Relaxed structures from a DFT study of the etch step (*N)SiF3 + H2O(g) → *NH + SiF3(OH)(g) (H2O breaking the last Si-N back bond; once the site has reacted with 2 HF; the site also has a dative bond to *NH2) on amorphous Si3N4 with 4.3 NH2 and 4.3 NH per nm²

They can include metastable forms, forms that only their symmetry keeps from distorting, and reference structures, such as a clean host or a free molecule. Many lattices were held, and may come from another functional. Learned potentials proposed many of the starting structures, and made any amorphous part.

A slab (3 F, 28 H, 45 N and 31 Si atoms), relaxed in r2SCAN+rVV10 with the first 39 atoms held:
107
Lattice="10.7284 0 0 0.5929 10.8538 0 0 0 22.5" pbc="T T F"
H 2.188 4.547 6
H 5.754 2.33 6.18
H 10.494 4.261 6.169
H 3.997 7.335 6.398
H 6.981 8.052 6.418
H 3.483 2.948 6.589
H 6.258 10.457 6.727
H 5.228 4.859 6.786
Si 1.007 4.577 6.898
H 1.956 8.568 7.009
H 10.335 1.802 7.179
N 3.734 6.919 7.282
Si 5.192 1.868 7.478
N 3.711 2.662 7.536
N 8.811 6.255 7.483
H 2.967 10.382 7.474
N 5.474 0.144 7.553
H 8.732 0.884 7.606
H 11.187 8.916 7.608
N 0.959 6.191 7.706
Si 7.428 7.49 7.714
N 8.138 0.096 7.828
Si 4.791 5.75 7.882
Si 2.231 7.385 7.867
N 10.335 8.554 8.019
N 1.193 3.546 8.275
Si 10.277 6.88 8.401
N 3.258 10.443 8.433
Si 10.619 2.415 8.501
N 6.178 6.616 8.522
Si 6.697 0.455 8.707
N 6.376 2.136 8.839
Si 2.889 3.427 8.774
Si 9.291 9.658 8.783
Si 8.696 4.95 8.914
N 7.897 8.588 8.904
N 9.094 3.269 8.985
N 3.942 4.813 9.137
N 2.371 7.853 9.543
Si 2.251 0.793 9.626
N 0.525 1.12 9.558
Si 3.485 9.26 9.63
Si 7.494 3.024 9.846
N 9.813 5.961 9.781
N 7.28 4.735 9.901
N 4.978 8.624 10.002
Si 6.64 8.912 10.041
N 2.996 2.292 10.063
Si 6.438 6.198 10.215
N 7.103 10.525 10.345
N 9.642 10.492 10.323
Si 3.933 5.104 10.817
N 3.408 10.557 10.815
Si 10.526 0.222 10.89
N 2.306 5.425 11.146
Si 1.949 7.111 11.076
N 7.057 7.584 11.09
H 0.392 3.677 11.164
N 5.042 6.274 11.253
Si 10.057 5.714 11.446
N 7.74 2.409 11.461
Si 8.418 10.311 11.519
N 4.617 3.796 11.614
Si 4.702 7.928 11.614
N 0.956 9.65 11.64
Si 3.636 2.461 11.676
N 10.328 4.025 11.698
N 11.111 7.036 11.758
H 2.007 5.097 12.061
N 3.039 7.98 12.138
N 4.731 1.24 12.22
N 10.498 1.331 12.256
Si 9.361 2.707 12.277
Si 4.369 10.678 12.268
Si 10.625 8.535 12.446
N 8.954 8.843 12.394
H 5.046 4.056 12.496
N 8.772 6.022 12.539
Si 7.921 7.483 12.546
Si 6.42 1.731 12.552
N 5.269 9.258 12.584
N 2.342 2.593 12.85
N 7.384 0.362 12.907
Si 2.132 9.292 12.867
Si 1.262 1.281 13.202
H 8.5 5.271 13.163
N 2.928 10.745 13.343
H 5.775 9.102 13.452
H 7.89 10.655 13.743
N 6.183 2.796 13.866
N 9.025 3.192 13.903
N 0.853 8.736 13.901
F 3.35 4.673 14.017
N 6.994 7.579 14.013
H 6.864 3.478 14.157
H 6.277 6.873 14.151
H 9.763 3.732 14.339
H 5.352 2.767 14.436
Si 2.345 3.437 14.353
H 8.57 2.562 14.55
H 0.973 7.983 14.567
F 1.105 4.385 14.755
N 0.991 1.84 14.851
H 7.56 7.622 14.852
H 10.777 2.106 15.11
H 1.382 1.222 15.553
F 3.222 2.875 15.578

A slab (3 F, 28 H, 45 N and 31 Si atoms), relaxed in r2SCAN+rVV10 with the first 39 atoms held:
107
Lattice="10.7284 0 0 0.5929 10.8538 0 0 0 22.5" pbc="T T F"
H 2.188 4.547 6
H 5.754 2.33 6.18
H 10.494 4.261 6.169
H 3.997 7.335 6.398
H 6.981 8.052 6.418
H 3.483 2.948 6.589
H 6.258 10.457 6.727
H 5.228 4.859 6.786
Si 1.007 4.577 6.898
H 1.956 8.568 7.009
H 10.335 1.802 7.179
N 3.734 6.919 7.282
Si 5.192 1.868 7.478
N 3.711 2.662 7.536
N 8.811 6.255 7.483
H 2.967 10.382 7.474
N 5.474 0.144 7.553
H 8.732 0.884 7.606
H 11.187 8.916 7.608
N 0.959 6.191 7.706
Si 7.428 7.49 7.714
N 8.138 0.096 7.828
Si 4.791 5.75 7.882
Si 2.231 7.385 7.867
N 10.335 8.554 8.019
N 1.193 3.546 8.275
Si 10.277 6.88 8.401
N 3.258 10.443 8.433
Si 10.619 2.415 8.501
N 6.178 6.616 8.522
Si 6.697 0.455 8.707
N 6.376 2.136 8.839
Si 2.889 3.427 8.774
Si 9.291 9.658 8.783
Si 8.696 4.95 8.914
N 7.897 8.588 8.904
N 9.094 3.269 8.985
N 3.942 4.813 9.137
N 2.371 7.853 9.543
Si 2.254 0.797 9.626
N 0.528 1.125 9.559
Si 3.481 9.261 9.631
N 9.815 5.961 9.778
Si 7.49 3.024 9.851
N 7.281 4.737 9.905
N 4.976 8.628 10.001
Si 6.638 8.915 10.039
N 3.001 2.301 10.066
Si 6.437 6.201 10.213
N 7.107 10.525 10.344
N 9.646 10.494 10.318
Si 3.939 5.099 10.818
N 3.401 10.557 10.815
Si 10.526 0.228 10.891
H 0.363 3.673 11.077
Si 1.955 7.109 11.078
N 7.047 7.588 11.093
N 2.314 5.421 11.152
N 5.04 6.275 11.25
Si 10.065 5.71 11.44
N 7.719 2.409 11.471
Si 8.425 10.304 11.513
Si 4.706 7.933 11.614
N 0.955 9.655 11.64
Si 3.633 2.468 11.683
N 4.634 3.802 11.654
N 10.336 4.018 11.665
N 0.388 7.033 11.755
H 1.996 5.079 12.056
N 3.041 7.985 12.138
N 4.729 1.238 12.18
N 10.488 1.339 12.251
Si 9.356 2.721 12.281
Si 4.36 10.683 12.267
Si 10.631 8.532 12.443
N 8.962 8.836 12.382
N 8.788 6.027 12.54
Si 7.925 7.485 12.54
Si 6.412 1.697 12.559
H 4.944 4.151 12.555
N 5.263 9.266 12.587
N 7.384 0.339 12.906
N 2.348 2.593 12.854
Si 2.131 9.297 12.87
H 8.39 5.243 13.041
Si 1.251 1.293 13.197
N 2.918 10.756 13.347
H 5.778 9.115 13.45
H 7.919 10.629 13.743
N 9.057 3.176 13.919
N 0.854 8.732 13.899
N 6.238 2.647 14.012
N 6.995 7.577 14.004
F 3.423 4.582 14.073
H 6.263 6.884 14.129
H 8.093 3.319 14.203
H 9.643 3.947 14.221
H 5.293 2.896 14.282
Si 2.31 3.416 14.381
H 0.976 7.979 14.564
F 1.135 4.468 14.709
N 0.913 1.93 14.806
H 6.661 2.199 14.819
H 7.563 7.581 14.844
H 10.672 2.231 14.935
H 1.208 1.341 15.576
F 3.128 2.832 15.64

A slab (3 F, 28 H, 45 N and 31 Si atoms), relaxed in r2SCAN+rVV10 with the first 39 atoms held:
107
Lattice="10.7284 0 0 0.5929 10.8538 0 0 0 25" pbc="T T F"
H 2.188 4.547 6
H 5.754 2.33 6.18
H 10.494 4.261 6.169
H 3.997 7.335 6.398
H 6.981 8.052 6.418
H 3.483 2.948 6.589
H 6.258 10.457 6.727
H 5.228 4.859 6.786
Si 1.007 4.577 6.898
H 1.956 8.568 7.009
H 10.335 1.802 7.179
N 3.734 6.919 7.282
Si 5.192 1.868 7.478
N 3.711 2.662 7.536
N 8.811 6.255 7.483
H 2.967 10.382 7.474
N 5.474 0.144 7.553
H 8.732 0.884 7.606
H 11.187 8.916 7.608
N 0.959 6.191 7.706
Si 7.428 7.49 7.714
N 8.138 0.096 7.828
Si 4.791 5.75 7.882
Si 2.231 7.385 7.867
N 10.335 8.554 8.019
N 1.193 3.546 8.275
Si 10.277 6.88 8.401
N 3.258 10.443 8.433
Si 10.619 2.415 8.501
N 6.178 6.616 8.522
Si 6.697 0.455 8.707
N 6.376 2.136 8.839
Si 2.889 3.427 8.774
Si 9.291 9.658 8.783
Si 8.696 4.95 8.914
N 7.897 8.588 8.904
N 9.094 3.269 8.985
N 3.942 4.813 9.137
N 2.371 7.853 9.543
Si 2.251 0.794 9.625
N 0.524 1.12 9.559
Si 3.484 9.26 9.63
Si 7.494 3.024 9.845
N 9.814 5.96 9.781
N 7.28 4.735 9.901
N 4.978 8.625 10.002
Si 6.64 8.911 10.041
N 2.996 2.293 10.063
Si 6.438 6.198 10.215
N 7.103 10.525 10.345
N 9.642 10.492 10.323
Si 3.934 5.104 10.816
N 3.408 10.557 10.814
Si 10.526 0.222 10.89
N 2.306 5.425 11.146
Si 1.949 7.111 11.075
N 7.058 7.584 11.09
H 0.391 3.678 11.164
N 5.042 6.274 11.253
Si 10.056 5.715 11.446
N 7.74 2.409 11.461
Si 8.418 10.312 11.519
N 4.618 3.796 11.613
Si 4.701 7.929 11.614
N 0.956 9.65 11.639
Si 3.637 2.462 11.676
N 10.328 4.026 11.7
N 11.11 7.036 11.757
H 2.008 5.097 12.062
N 3.038 7.98 12.138
N 4.731 1.241 12.219
N 10.498 1.331 12.257
Si 9.361 2.707 12.277
Si 4.37 10.678 12.266
Si 10.625 8.535 12.445
N 8.954 8.844 12.393
H 5.046 4.056 12.495
N 8.772 6.023 12.541
Si 7.921 7.484 12.546
Si 6.42 1.732 12.552
N 5.269 9.259 12.583
N 7.384 0.363 12.907
N 2.343 2.594 12.851
Si 2.132 9.293 12.866
Si 1.262 1.283 13.201
H 8.495 5.27 13.16
N 2.928 10.746 13.342
H 5.773 9.102 13.452
H 7.891 10.658 13.745
N 6.183 2.798 13.864
N 9.024 3.191 13.904
N 0.854 8.737 13.9
F 3.358 4.668 14.019
N 6.993 7.581 14.013
H 6.866 3.477 14.156
H 6.277 6.874 14.152
H 9.76 3.737 14.338
H 5.354 2.767 14.437
Si 2.348 3.435 14.357
H 8.57 2.562 14.552
H 0.973 7.985 14.567
F 1.113 4.387 14.765
N 0.992 1.842 14.85
H 7.56 7.625 14.852
H 10.78 2.112 15.11
H 1.381 1.224 15.553
F 3.223 2.871 15.584

A slab (3 F, 30 H, 45 N, 1 O and 31 Si atoms), relaxed in r2SCAN+rVV10 with the first 39 atoms held:
110
Lattice="10.7284 0 0 0.5929 10.8538 0 0 0 25" pbc="T T F"
H 2.188 4.547 6
H 5.754 2.33 6.18
H 10.494 4.261 6.169
H 3.997 7.335 6.398
H 6.981 8.052 6.418
H 3.483 2.948 6.589
H 6.258 10.457 6.727
H 5.228 4.859 6.786
Si 1.007 4.577 6.898
H 1.956 8.568 7.009
H 10.335 1.802 7.179
N 3.734 6.919 7.282
Si 5.192 1.868 7.478
N 3.711 2.662 7.536
N 8.811 6.255 7.483
H 2.967 10.382 7.474
N 5.474 0.144 7.553
H 8.732 0.884 7.606
H 11.187 8.916 7.608
N 0.959 6.191 7.706
Si 7.428 7.49 7.714
N 8.138 0.096 7.828
Si 4.791 5.75 7.882
Si 2.231 7.385 7.867
N 10.335 8.554 8.019
N 1.193 3.546 8.275
Si 10.277 6.88 8.401
N 3.258 10.443 8.433
Si 10.619 2.415 8.501
N 6.178 6.616 8.522
Si 6.697 0.455 8.707
N 6.376 2.136 8.839
Si 2.889 3.427 8.774
Si 9.291 9.658 8.783
Si 8.696 4.95 8.914
N 7.897 8.588 8.904
N 9.094 3.269 8.985
N 3.942 4.813 9.137
N 2.371 7.853 9.543
Si 2.249 0.793 9.618
N 0.525 1.126 9.563
Si 3.482 9.26 9.628
Si 7.493 3.024 9.845
N 9.812 5.963 9.785
N 7.278 4.736 9.902
N 3.022 2.276 10.032
N 4.976 8.628 10.001
Si 6.64 8.913 10.041
Si 6.436 6.2 10.215
N 7.103 10.526 10.344
N 9.64 10.493 10.322
Si 3.914 5.113 10.819
N 3.397 10.554 10.813
Si 10.52 0.231 10.895
N 2.285 5.441 11.131
Si 1.935 7.125 11.079
N 7.051 7.587 11.095
H 0.392 3.672 11.224
N 5.035 6.275 11.247
N 7.724 2.418 11.466
Si 10.043 5.721 11.453
Si 8.415 10.32 11.521
Si 4.702 7.931 11.612
N 0.96 9.656 11.638
Si 3.611 2.442 11.658
N 4.519 3.824 11.69
N 10.31 4.033 11.721
N 11.1 7.045 11.772
H 1.943 5.056 12.007
N 3.036 7.983 12.142
N 4.733 1.242 12.189
Si 4.374 10.683 12.248
N 10.461 1.323 12.263
Si 9.345 2.704 12.289
N 8.952 8.854 12.397
H 5.056 4.011 12.533
N 8.76 6.03 12.546
Si 10.623 8.551 12.454
Si 6.409 1.734 12.554
Si 7.916 7.496 12.553
N 5.267 9.264 12.579
N 2.255 2.571 12.729
N 7.374 0.367 12.912
Si 2.139 9.307 12.864
Si 1.227 1.305 13.237
H 8.463 5.276 13.154
N 2.94 10.763 13.343
H 2.396 3.288 13.435
H 5.766 9.106 13.451
H 7.875 10.656 13.745
N 6.119 2.82 13.846
N 9.006 3.172 13.925
N 0.855 8.773 13.907
N 6.998 7.608 14.022
H 6.861 3.37 14.249
H 6.321 6.874 14.203
H 9.724 3.736 14.362
H 5.386 2.583 14.506
H 8.605 2.509 14.575
H 0.965 8.049 14.605
H 3.146 0.805 14.949
H 7.565 7.723 14.854
N 0.842 1.495 14.953
H 10.714 2.016 15.119
H 0.689 0.569 15.354
F 1.831 3.771 15.359
O 3.461 1.484 15.572
Si 2.364 2.502 16.211
F 3.389 3.339 17.121
F 1.362 2.037 17.361

A slab (3 F, 30 H, 45 N, 1 O and 31 Si atoms), relaxed in r2SCAN+rVV10 with the first 39 atoms held:
110
Lattice="10.7284 0 0 0.5929 10.8538 0 0 0 25" pbc="T T F"
H 2.188 4.547 6
H 5.754 2.33 6.18
H 10.494 4.261 6.169
H 3.997 7.335 6.398
H 6.981 8.052 6.418
H 3.483 2.948 6.589
H 6.258 10.457 6.727
H 5.228 4.859 6.786
Si 1.007 4.577 6.898
H 1.956 8.568 7.009
H 10.335 1.802 7.179
N 3.734 6.919 7.282
Si 5.192 1.868 7.478
N 3.711 2.662 7.536
N 8.811 6.255 7.483
H 2.967 10.382 7.474
N 5.474 0.144 7.553
H 8.732 0.884 7.606
H 11.187 8.916 7.608
N 0.959 6.191 7.706
Si 7.428 7.49 7.714
N 8.138 0.096 7.828
Si 4.791 5.75 7.882
Si 2.231 7.385 7.867
N 10.335 8.554 8.019
N 1.193 3.546 8.275
Si 10.277 6.88 8.401
N 3.258 10.443 8.433
Si 10.619 2.415 8.501
N 6.178 6.616 8.522
Si 6.697 0.455 8.707
N 6.376 2.136 8.839
Si 2.889 3.427 8.774
Si 9.291 9.658 8.783
Si 8.696 4.95 8.914
N 7.897 8.588 8.904
N 9.094 3.269 8.985
N 3.942 4.813 9.137
N 2.371 7.853 9.543
Si 2.243 0.793 9.619
N 0.521 1.116 9.551
Si 3.482 9.261 9.63
Si 7.498 3.022 9.84
N 9.81 5.965 9.783
N 7.278 4.734 9.902
N 2.997 2.285 10.048
N 4.977 8.63 10.004
Si 6.641 8.913 10.042
Si 6.437 6.198 10.214
N 7.103 10.527 10.345
N 9.644 10.49 10.325
Si 3.917 5.11 10.819
N 3.394 10.558 10.817
Si 10.528 0.229 10.896
N 2.288 5.432 11.135
Si 1.937 7.115 11.078
N 7.053 7.585 11.093
H 0.398 3.684 11.206
N 5.037 6.274 11.246
Si 10.042 5.72 11.449
N 7.741 2.402 11.45
Si 8.419 10.32 11.522
Si 4.704 7.93 11.613
N 0.958 9.651 11.64
Si 3.602 2.447 11.667
N 4.529 3.818 11.678
N 10.314 4.035 11.707
N 11.1 7.041 11.77
H 1.951 5.027 12.006
N 3.037 7.974 12.141
N 4.73 1.249 12.209
N 10.496 1.335 12.246
Si 9.364 2.696 12.271
Si 4.373 10.683 12.252
N 8.949 8.851 12.4
Si 6.42 1.735 12.541
H 5.1 4.005 12.497
N 8.759 6.025 12.545
Si 10.62 8.545 12.452
Si 7.915 7.492 12.554
N 5.269 9.265 12.578
N 2.278 2.585 12.792
N 7.38 0.369 12.913
Si 2.135 9.292 12.862
H 8.46 5.271 13.151
Si 1.227 1.309 13.289
N 2.939 10.737 13.356
H 5.737 9.104 13.467
H 2.673 2.999 13.639
H 7.865 10.655 13.743
N 6.179 2.871 13.798
N 9.015 3.16 13.912
N 0.853 8.755 13.906
N 6.993 7.593 14.019
H 6.974 3.365 14.179
H 6.347 6.836 14.217
H 9.764 3.713 14.311
H 5.428 2.738 14.46
H 8.75 2.423 14.554
H 0.963 8.027 14.599
H 3.058 0.006 14.895
H 7.537 7.776 14.854
N 0.891 1.487 14.966
H 0.271 2.217 15.286
H 0.639 0.621 15.43
O 3.619 0.118 15.724
F 3.624 2.784 15.707
Si 3.554 1.453 16.577
F 4.844 1.508 17.483
F 2.338 1.597 17.566

A slab (3 F, 30 H, 45 N, 1 O and 31 Si atoms), relaxed in r2SCAN+rVV10 with the first 39 atoms held:
110
Lattice="10.7284 0 0 0.5929 10.8538 0 0 0 25" pbc="T T F"
H 2.188 4.547 6
H 5.754 2.33 6.18
H 10.494 4.261 6.169
H 3.997 7.335 6.398
H 6.981 8.052 6.418
H 3.483 2.948 6.589
H 6.258 10.457 6.727
H 5.228 4.859 6.786
Si 1.007 4.577 6.898
H 1.956 8.568 7.009
H 10.335 1.802 7.179
N 3.734 6.919 7.282
Si 5.192 1.868 7.478
N 3.711 2.662 7.536
N 8.811 6.255 7.483
H 2.967 10.382 7.474
N 5.474 0.144 7.553
H 8.732 0.884 7.606
H 11.187 8.916 7.608
N 0.959 6.191 7.706
Si 7.428 7.49 7.714
N 8.138 0.096 7.828
Si 4.791 5.75 7.882
Si 2.231 7.385 7.867
N 10.335 8.554 8.019
N 1.193 3.546 8.275
Si 10.277 6.88 8.401
N 3.258 10.443 8.433
Si 10.619 2.415 8.501
N 6.178 6.616 8.522
Si 6.697 0.455 8.707
N 6.376 2.136 8.839
Si 2.889 3.427 8.774
Si 9.291 9.658 8.783
Si 8.696 4.95 8.914
N 7.897 8.588 8.904
N 9.094 3.269 8.985
N 3.942 4.813 9.137
N 2.371 7.853 9.543
Si 2.25 0.795 9.622
N 0.525 1.119 9.556
Si 3.485 9.26 9.634
Si 7.494 3.026 9.842
N 9.814 5.96 9.782
N 7.277 4.734 9.892
N 4.979 8.631 10.017
Si 6.645 8.909 10.046
N 2.993 2.297 10.063
Si 6.445 6.201 10.217
N 7.106 10.525 10.343
N 9.645 10.489 10.322
Si 3.934 5.11 10.813
N 3.397 10.561 10.816
Si 10.528 0.217 10.887
Si 1.945 7.114 11.081
N 7.071 7.581 11.087
H 0.403 3.681 11.2
N 2.308 5.427 11.155
N 5.045 6.274 11.252
Si 10.042 5.715 11.447
N 7.739 2.413 11.458
Si 8.42 10.314 11.52
N 4.618 3.803 11.623
Si 4.71 7.926 11.628
N 0.957 9.648 11.644
Si 3.634 2.465 11.672
N 10.326 4.028 11.716
N 11.103 7.035 11.767
H 2.006 5.093 12.067
N 3.041 7.977 12.145
N 4.73 1.245 12.193
N 10.498 1.33 12.25
Si 9.355 2.705 12.279
Si 4.374 10.68 12.257
N 8.946 8.85 12.401
Si 6.416 1.723 12.539
H 5.005 4.114 12.503
N 8.728 6 12.512
Si 10.618 8.538 12.454
Si 7.915 7.485 12.564
N 5.282 9.266 12.58
N 7.398 0.376 12.905
N 2.346 2.583 12.853
Si 2.134 9.288 12.872
Si 1.26 1.274 13.19
H 8.578 5.316 13.242
N 2.937 10.741 13.352
H 5.651 9.138 13.515
H 7.816 10.653 13.719
N 9.017 3.16 13.916
N 0.853 8.743 13.905
N 6.185 2.691 13.952
N 7.035 7.547 14.036
F 3.459 4.548 14.106
H 5.256 2.978 14.227
H 6.869 3.4 14.178
Si 2.374 3.361 14.396
H 9.733 3.728 14.353
H 6.565 6.737 14.412
H 8.594 2.507 14.562
H 0.96 8.004 14.588
N 0.983 1.838 14.841
F 1.191 4.369 14.813
H 7.291 8.195 14.766
H 5.632 0.945 15.116
H 10.772 2.141 15.068
O 5.315 0.038 15.267
H 4.355 0.134 15.301
H 1.319 1.201 15.554
F 3.245 2.708 15.588

A slab (3 F, 30 H, 45 N, 1 O and 31 Si atoms), relaxed in r2SCAN+rVV10 with the first 39 atoms held:
110
Lattice="10.7284 0 0 0.5929 10.8538 0 0 0 25" pbc="T T F"
H 2.188 4.547 6
H 5.754 2.33 6.18
H 10.494 4.261 6.169
H 3.997 7.335 6.398
H 6.981 8.052 6.418
H 3.483 2.948 6.589
H 6.258 10.457 6.727
H 5.228 4.859 6.786
Si 1.007 4.577 6.898
H 1.956 8.568 7.009
H 10.335 1.802 7.179
N 3.734 6.919 7.282
Si 5.192 1.868 7.478
N 3.711 2.662 7.536
N 8.811 6.255 7.483
H 2.967 10.382 7.474
N 5.474 0.144 7.553
H 8.732 0.884 7.606
H 11.187 8.916 7.608
N 0.959 6.191 7.706
Si 7.428 7.49 7.714
N 8.138 0.096 7.828
Si 4.791 5.75 7.882
Si 2.231 7.385 7.867
N 10.335 8.554 8.019
N 1.193 3.546 8.275
Si 10.277 6.88 8.401
N 3.258 10.443 8.433
Si 10.619 2.415 8.501
N 6.178 6.616 8.522
Si 6.697 0.455 8.707
N 6.376 2.136 8.839
Si 2.889 3.427 8.774
Si 9.291 9.658 8.783
Si 8.696 4.95 8.914
N 7.897 8.588 8.904
N 9.094 3.269 8.985
N 3.942 4.813 9.137
N 2.371 7.853 9.543
Si 2.248 0.794 9.623
N 0.523 1.118 9.557
Si 3.485 9.259 9.631
Si 7.495 3.024 9.845
N 9.816 5.959 9.78
N 7.278 4.734 9.898
N 4.979 8.628 10.006
Si 6.644 8.91 10.045
N 2.991 2.294 10.062
Si 6.443 6.199 10.215
N 7.104 10.525 10.344
N 9.64 10.488 10.326
Si 3.932 5.11 10.814
N 3.4 10.559 10.816
Si 10.524 0.22 10.889
N 2.305 5.427 11.149
Si 1.947 7.113 11.078
N 7.066 7.581 11.088
H 0.398 3.68 11.17
N 5.044 6.275 11.251
Si 10.053 5.715 11.445
N 7.744 2.409 11.461
Si 8.415 10.313 11.527
N 4.612 3.802 11.616
Si 4.708 7.929 11.618
N 0.958 9.652 11.644
Si 3.636 2.463 11.67
N 10.334 4.027 11.704
N 11.108 7.039 11.761
H 2.003 5.094 12.062
N 3.041 7.978 12.139
N 4.734 1.248 12.199
N 10.499 1.331 12.252
Si 9.361 2.711 12.279
Si 4.385 10.68 12.25
N 8.95 8.846 12.404
H 5.034 4.08 12.493
N 8.757 6.013 12.525
Si 10.622 8.538 12.453
Si 6.419 1.732 12.552
Si 7.918 7.482 12.557
N 5.278 9.262 12.574
N 7.38 0.367 12.913
N 2.345 2.583 12.851
Si 2.136 9.287 12.866
Si 1.259 1.276 13.193
H 8.542 5.291 13.202
N 2.941 10.741 13.351
H 5.712 9.126 13.482
H 7.82 10.654 13.738
N 6.2 2.779 13.89
N 9.029 3.187 13.906
N 0.858 8.742 13.904
N 6.994 7.565 14.01
H 6.841 3.528 14.095
F 3.408 4.6 14.07
H 6.355 6.815 14.243
H 5.298 2.896 14.327
Si 2.36 3.389 14.377
H 9.749 3.744 14.351
H 8.531 2.592 14.552
H 0.971 7.998 14.581
N 0.986 1.836 14.844
F 1.154 4.369 14.8
H 7.461 7.889 14.847
H 4.325 10.744 14.933
H 10.771 2.129 15.073
O 5.218 10.743 15.319
H 4.763 0.806 15.583
H 1.331 1.206 15.559
F 3.246 2.769 15.579

A slab (3 F, 30 H, 45 N, 1 O and 31 Si atoms), relaxed in r2SCAN+rVV10 with the first 39 atoms held:
110
Lattice="10.7284 0 0 0.5929 10.8538 0 0 0 25" pbc="T T F"
H 2.188 4.547 6
H 5.754 2.33 6.18
H 10.494 4.261 6.169
H 3.997 7.335 6.398
H 6.981 8.052 6.418
H 3.483 2.948 6.589
H 6.258 10.457 6.727
H 5.228 4.859 6.786
Si 1.007 4.577 6.898
H 1.956 8.568 7.009
H 10.335 1.802 7.179
N 3.734 6.919 7.282
Si 5.192 1.868 7.478
N 3.711 2.662 7.536
N 8.811 6.255 7.483
H 2.967 10.382 7.474
N 5.474 0.144 7.553
H 8.732 0.884 7.606
H 11.187 8.916 7.608
N 0.959 6.191 7.706
Si 7.428 7.49 7.714
N 8.138 0.096 7.828
Si 4.791 5.75 7.882
Si 2.231 7.385 7.867
N 10.335 8.554 8.019
N 1.193 3.546 8.275
Si 10.277 6.88 8.401
N 3.258 10.443 8.433
Si 10.619 2.415 8.501
N 6.178 6.616 8.522
Si 6.697 0.455 8.707
N 6.376 2.136 8.839
Si 2.889 3.427 8.774
Si 9.291 9.658 8.783
Si 8.696 4.95 8.914
N 7.897 8.588 8.904
N 9.094 3.269 8.985
N 3.942 4.813 9.137
N 2.371 7.853 9.543
Si 2.259 0.799 9.625
N 0.53 1.121 9.558
Si 3.487 9.259 9.628
Si 7.497 3.024 9.839
N 9.807 5.967 9.779
N 7.278 4.734 9.899
N 4.979 8.62 9.999
Si 6.641 8.912 10.043
N 3.007 2.297 10.072
Si 6.438 6.196 10.215
N 9.641 10.496 10.32
N 7.097 10.529 10.351
Si 3.932 5.099 10.814
N 3.423 10.561 10.809
Si 10.529 0.219 10.886
Si 1.951 7.105 11.079
N 7.053 7.584 11.093
H 0.407 3.68 11.164
N 2.312 5.419 11.171
N 5.04 6.269 11.253
N 7.751 2.399 11.445
Si 10.056 5.711 11.441
Si 8.42 10.322 11.52
N 4.629 3.79 11.615
Si 4.703 7.927 11.612
N 0.958 9.646 11.629
Si 3.607 2.477 11.713
N 10.315 4.02 11.658
N 11.109 7.035 11.747
H 1.997 5.071 12.077
N 3.04 7.982 12.137
N 4.718 1.257 12.3
N 10.495 1.324 12.253
Si 9.372 2.706 12.26
Si 4.36 10.675 12.267
Si 10.624 8.533 12.434
N 8.953 8.85 12.387
H 5.007 4.13 12.488
N 8.77 6.022 12.534
Si 7.925 7.487 12.545
Si 6.437 1.747 12.552
N 5.268 9.261 12.581
N 7.395 0.378 12.914
N 2.342 2.601 12.871
Si 2.125 9.29 12.866
Si 1.269 1.307 13.179
H 8.535 5.292 13.195
N 2.914 10.744 13.334
H 5.787 9.106 13.441
H 7.896 10.666 13.748
N 6.268 2.786 13.917
N 9.067 3.203 13.893
N 0.846 8.729 13.893
N 7.006 7.596 14.016
H 5.388 3.25 14.097
H 7.034 3.433 14.073
H 6.296 6.889 14.176
H 4.195 1.527 14.324
H 9.824 3.768 14.269
F 3.658 4.31 14.284
F 1.165 4.45 14.285
Si 2.344 3.34 14.549
H 8.69 2.559 14.575
H 0.967 7.968 14.551
N 1.023 1.874 14.856
H 7.576 7.666 14.851
O 3.691 1.841 15.104
H 10.832 2.211 15.116
H 1.355 1.224 15.562
H 4.33 2.22 15.721
F 2.394 3.568 16.177
